Relaxed structures: Pnma MoO3(100) on F-43m CdS(100)

5 cells of MoO3(100) on 4 of CdS(100), with [012] along [01-1]; the film is strained by +0.6% and −5.0% in the plane and +2.1% along its normal. The learned potential PET-MAD placed the film on the substrate, for up to three pairs of terminations. DFT then relaxed up to 6 Å on each side of the interface, with the rest of the substrate held and the rest of the film rigid, and the same atoms of each slab alone.

The strained slab of Pnma MoO3(100) alone (30 Mo and 90 O atoms), relaxed in r2SCAN+rVV10:
120
Lattice="0 8.2902 0 -8.2902 0 0 0 0 33.6" pbc="T T F"
O -0.341 0.583 6.714
O -5.316 2.242 6.714
O -2 3.902 6.714
O -6.974 5.559 6.715
O -3.657 7.216 6.715
Mo -0.354 0.633 8.377
Mo -5.328 2.292 8.376
Mo -2.012 3.95 8.377
Mo -6.987 5.608 8.377
Mo -3.67 7.266 8.377
O -4.369 0.592 8.716
O -1.053 2.25 8.714
O -6.027 3.908 8.716
O -2.711 5.566 8.718
O -7.685 7.224 8.718
O -6.866 1.344 8.901
O -3.55 3.002 8.901
O -0.234 4.66 8.901
O -5.208 6.319 8.902
O -1.891 7.976 8.902
O -0.248 0.543 10.871
O -5.222 2.201 10.871
O -1.907 3.86 10.871
O -6.88 5.518 10.871
O -3.565 7.176 10.871
O -2.673 1.332 11.05
O -7.645 2.991 11.05
O -4.329 4.649 11.05
O -1.014 6.307 11.05
O -5.988 7.965 11.05
Mo -6.854 1.202 11.391
Mo -3.538 2.86 11.391
Mo -0.222 4.518 11.391
Mo -5.196 6.176 11.391
Mo -1.88 7.834 11.391
O -6.884 1.248 13.058
O -3.567 2.906 13.058
O -0.251 4.564 13.058
O -5.226 6.222 13.058
O -1.909 7.88 13.058
O -4.391 0.419 13.678
O -1.075 2.077 13.678
O -6.049 3.735 13.678
O -2.733 5.393 13.678
O -7.707 7.051 13.678
Mo -4.375 0.387 15.351
Mo -1.059 2.045 15.351
Mo -6.033 3.703 15.351
Mo -2.717 5.361 15.351
Mo -7.691 7.019 15.351
O -0.222 0.516 15.682
O -5.196 2.174 15.682
O -1.88 3.832 15.682
O -6.854 5.49 15.682
O -3.538 7.149 15.682
O -2.763 1.388 15.87
O -7.737 3.046 15.87
O -4.421 4.704 15.87
O -1.105 6.362 15.87
O -6.079 8.02 15.87
O -4.435 0.545 17.811
O -1.119 2.203 17.811
O -6.093 3.861 17.811
O -2.777 5.519 17.811
O -7.751 7.177 17.811
O -6.971 1.42 17.999
O -3.655 3.078 17.999
O -0.339 4.736 17.999
O -5.313 6.394 17.999
O -1.997 8.052 17.999
Mo -2.832 1.543 18.333
Mo -7.806 3.201 18.333
Mo -4.49 4.859 18.333
Mo -1.174 6.517 18.333
Mo -6.148 8.175 18.333
O -2.813 1.503 20.003
O -7.787 3.161 20.003
O -4.471 4.819 20.003
O -1.155 6.477 20.003
O -6.129 8.135 20.003
O -0.324 0.685 20.641
O -5.298 2.343 20.641
O -1.982 4.001 20.641
O -6.956 5.66 20.641
O -3.64 7.317 20.641
Mo -0.351 0.724 22.309
Mo -5.325 2.382 22.309
Mo -2.009 4.04 22.309
Mo -6.983 5.698 22.309
Mo -3.667 7.356 22.309
O -4.48 0.621 22.651
O -1.164 2.279 22.651
O -6.138 3.937 22.651
O -2.822 5.595 22.651
O -7.796 7.253 22.651
O -6.932 1.403 22.816
O -3.616 3.061 22.816
O -0.3 4.719 22.816
O -5.274 6.377 22.816
O -1.958 8.035 22.816
O -0.31 0.605 24.791
O -5.284 2.263 24.791
O -1.968 3.921 24.791
O -6.942 5.58 24.791
O -3.626 7.237 24.791
O -2.753 1.393 24.98
O -7.728 3.051 24.98
O -4.412 4.709 24.98
O -1.095 6.367 24.98
O -6.069 8.025 24.98
Mo -6.907 1.291 25.32
Mo -3.591 2.949 25.32
Mo -0.275 4.607 25.32
Mo -5.249 6.265 25.32
Mo -1.933 7.923 25.32
O -6.933 1.327 26.982
O -3.617 2.985 26.982
O -0.301 4.643 26.982
O -5.275 6.301 26.982
O -1.959 7.959 26.982

The interface (32 Cd, 30 Mo, 90 O and 32 S atoms), relaxed in r2SCAN+rVV10:
184
Lattice="0 8.2902 0 -8.2902 0 0 0 0 60.48" pbc="T T F"
S -6.318 4.136 7.859
S -2.173 8.281 7.859
Cd -2.044 1.603 9.605
Cd -6.193 2.537 9.617
Cd -6.189 5.748 9.605
Cd -2.048 6.682 9.617
S -8.282 2.068 11.02
S -4.129 2.076 11.017
S -8.274 6.221 11.017
S -4.137 6.213 11.02
Cd -4.167 0.001 12.488
Cd -4.126 4.144 12.494
Cd -0.021 4.146 12.488
Cd -8.271 8.289 12.494
S -6.218 0 13.947
S -2.072 0 13.947
S -6.218 4.145 13.947
S -2.072 4.145 13.947
Cd -6.218 2.072 15.412
Cd -2.072 2.072 15.412
Cd -6.218 6.218 15.412
Cd -2.072 6.218 15.412
S -4.145 2.072 16.878
S 0 2.072 16.878
S -4.145 6.218 16.878
S 0 6.218 16.878
Cd -4.145 0 18.343
Cd 0 0 18.343
Cd -4.145 4.145 18.343
Cd 0 4.145 18.343
S -6.218 0 19.809
S -2.072 0 19.809
S -6.218 4.145 19.809
S -2.072 4.145 19.809
Cd -6.218 2.072 21.274
Cd -2.072 2.072 21.274
Cd -6.218 6.218 21.274
Cd -2.072 6.218 21.274
S -4.145 2.072 22.74
S 0 2.072 22.74
S -4.145 6.218 22.74
S 0 6.218 22.74
Cd -4.145 0 24.205
Cd 0 0 24.205
Cd -4.145 4.145 24.205
Cd 0 4.145 24.205
S -6.218 0 25.671
S -2.072 0 25.671
S -6.218 4.145 25.671
S -2.072 4.145 25.671
Cd -1.854 2.049 27.098
Cd -6.363 2.096 27.115
Cd -6.204 6.254 27.127
Cd -2.025 6.248 27.203
S -4.161 5.682 28.351
S -4.181 1.798 28.469
S -8.189 6.563 28.639
S -8.284 2.205 28.809
Cd -0.215 4.455 29.988
S -4.989 0.795 30.145
Cd -3.615 3.646 30.05
Cd -7.886 0.152 30.375
Cd -3.647 7.035 30.477
S -2.206 5.183 31.236
O -3.009 2.335 32.001
O -7.722 4.055 32.039
O -5.059 5.914 32.018
O -1.141 7.873 32.004
O -6.689 0.674 32.152
Mo -3.05 2.496 33.704
Mo -7.997 4.163 33.742
Mo -4.761 5.834 33.716
Mo -1.369 7.541 33.702
O -3.911 4.166 33.837
O -0.529 5.852 33.804
Mo -6.402 0.837 33.865
O -3.047 6.662 33.979
O -2.229 0.856 34.092
O -7.213 2.494 34.094
O -1.401 3.372 34.144
O -5.535 7.494 34.106
O -4.73 1.683 34.165
O -6.376 4.992 34.309
O -8.051 -0.001 34.373
O -6.378 0.848 36.118
O -3.078 2.533 36.097
O -8.055 4.184 36.099
O -4.699 5.809 36.089
O -1.416 7.439 36.09
O -2.243 4.996 36.349
O -3.886 0.02 36.355
O -0.599 1.677 36.382
O -5.559 3.329 36.38
O -7.197 6.656 36.4
Mo -8.064 0.013 36.691
Mo -4.711 1.687 36.694
Mo -1.412 3.347 36.692
Mo -6.379 4.997 36.69
Mo -3.074 6.651 36.696
O -8.043 0.02 38.357
O -4.726 1.678 38.357
O -1.41 3.336 38.357
O -6.385 4.994 38.357
O -3.068 6.652 38.357
O -2.234 0.849 38.977
O -7.208 2.507 38.977
O -3.892 4.165 38.977
O -0.576 5.823 38.977
O -5.55 7.481 38.977
Mo -2.218 0.818 40.649
Mo -7.192 2.476 40.649
Mo -3.876 4.134 40.649
Mo -0.56 5.792 40.649
Mo -5.534 7.45 40.649
O -6.355 0.947 40.981
O -3.039 2.605 40.981
O -8.013 4.263 40.981
O -4.697 5.921 40.981
O -1.381 7.579 40.981
O -3.922 0.161 41.169
O -0.606 1.819 41.169
O -5.58 3.477 41.169
O -2.264 5.135 41.169
O -7.238 6.793 41.169
O -2.278 0.975 43.11
O -7.252 2.633 43.11
O -3.936 4.291 43.11
O -0.62 5.949 43.11
O -5.594 7.607 43.11
O -8.13 0.192 43.298
O -4.814 1.851 43.298
O -1.498 3.509 43.298
O -6.472 5.167 43.298
O -3.156 6.825 43.298
Mo -3.991 0.316 43.632
Mo -0.675 1.974 43.632
Mo -5.649 3.632 43.632
Mo -2.333 5.29 43.632
Mo -7.307 6.948 43.632
O -3.972 0.275 45.302
O -0.656 1.933 45.302
O -5.63 3.591 45.302
O -2.314 5.25 45.302
O -7.288 6.907 45.302
O -6.457 1.116 45.94
O -3.141 2.774 45.94
O -8.115 4.432 45.94
O -4.799 6.09 45.94
O -1.483 7.748 45.94
Mo -6.484 1.155 47.608
Mo -3.168 2.813 47.608
Mo -8.142 4.471 47.608
Mo -4.826 6.129 47.608
Mo -1.51 7.787 47.608
O -2.323 1.051 47.95
O -7.297 2.709 47.95
O -3.981 4.367 47.95
O -0.665 6.025 47.95
O -5.639 7.683 47.95
O -8.091 0.176 48.115
O -4.775 1.834 48.115
O -1.459 3.492 48.115
O -6.433 5.15 48.115
O -3.117 6.808 48.115
O -6.443 1.036 50.09
O -3.127 2.694 50.09
O -8.101 4.352 50.09
O -4.785 6.01 50.09
O -1.469 7.668 50.09
O -3.913 0.166 50.279
O -0.596 1.824 50.279
O -5.571 3.482 50.279
O -2.255 5.14 50.279
O -7.229 6.798 50.279
Mo -8.066 0.063 50.619
Mo -4.75 1.721 50.619
Mo -1.434 3.379 50.619
Mo -6.408 5.037 50.619
Mo -3.092 6.695 50.619
O -8.092 0.099 52.281
O -4.776 1.757 52.281
O -1.46 3.415 52.281
O -6.434 5.073 52.281
O -3.118 6.731 52.281
